Relaxed structures: Pnnm InS(101) on P-3m1 PtS2(0001)

1 cell of InS(101) on 6 of PtS2(0001), with [10-1] along [1-100]; the film is strained by +3.0% and −0.3% in the plane and −0.7% along its normal. The learned potential PET-MAD placed the film on the substrate, for up to three pairs of terminations. DFT then relaxed up to 6 Å on each side of the interface, with the rest of the substrate held and the rest of the film rigid, and the same atoms of each slab alone.

The strained slab of Pnnm InS(101) alone (32 In and 32 S atoms), relaxed in r2SCAN+rVV10:
64
Lattice="0 6.1594 0 -10.6684 0 0 0 0 34.56" pbc="T T F"
S -5.427 0.99 7.022
S -8.68 1.296 6.956
S -3.472 4.071 7.019
S -0.217 4.378 6.952
In -2.982 1.549 7.219
In -5.918 4.627 7.22
In -0.323 0.658 7.361
In -8.576 3.736 7.362
In -5.919 1.367 9.525
In -2.976 4.447 9.52
S -3.457 0.817 9.925
S -5.438 3.896 9.927
S -0.206 1.064 9.954
S -8.692 4.142 9.955
In -8.458 0.517 10.246
In -0.44 3.599 10.249
In -3.052 0.992 12.488
In -5.83 4.069 12.491
S -8.746 0.698 12.825
S -0.158 3.793 12.826
S -5.475 0.437 12.899
S -3.398 3.509 12.896
In -0.502 0.156 13.235
In -8.396 3.228 13.231
In -5.83 0.601 15.438
In -3.052 3.684 15.435
S -3.398 0.042 15.843
S -0.158 0.326 15.773
S -5.475 3.129 15.846
S -8.746 3.39 15.772
In -0.502 2.848 16.182
In -8.396 5.92 16.178
In -3.052 0.216 18.382
In -5.83 3.294 18.385
S -0.158 3.018 18.72
S -8.746 6.082 18.719
S -3.398 2.734 18.79
S -5.475 5.821 18.793
In -8.396 2.453 19.125
In -0.502 5.54 19.129
In -3.052 2.909 21.329
In -5.83 5.986 21.332
S -5.475 2.354 21.74
S -8.746 2.615 21.666
S -3.398 5.426 21.737
S -0.158 5.71 21.667
In -0.502 2.073 22.076
In -8.396 5.145 22.072
In -5.764 2.535 24.307
In -3.117 5.615 24.309
S -3.351 1.986 24.63
S -0.116 2.245 24.636
S -5.53 5.067 24.63
S -8.773 5.325 24.631
In -8.319 1.713 25.016
In -0.566 4.788 25.024
In -3.253 2.387 27.225
In -5.64 5.466 27.223
In -0.581 1.52 27.378
In -8.311 4.6 27.379
S -8.792 2.06 27.527
S -0.097 5.137 27.534
S -3.336 4.825 27.647
S -5.554 1.743 27.652
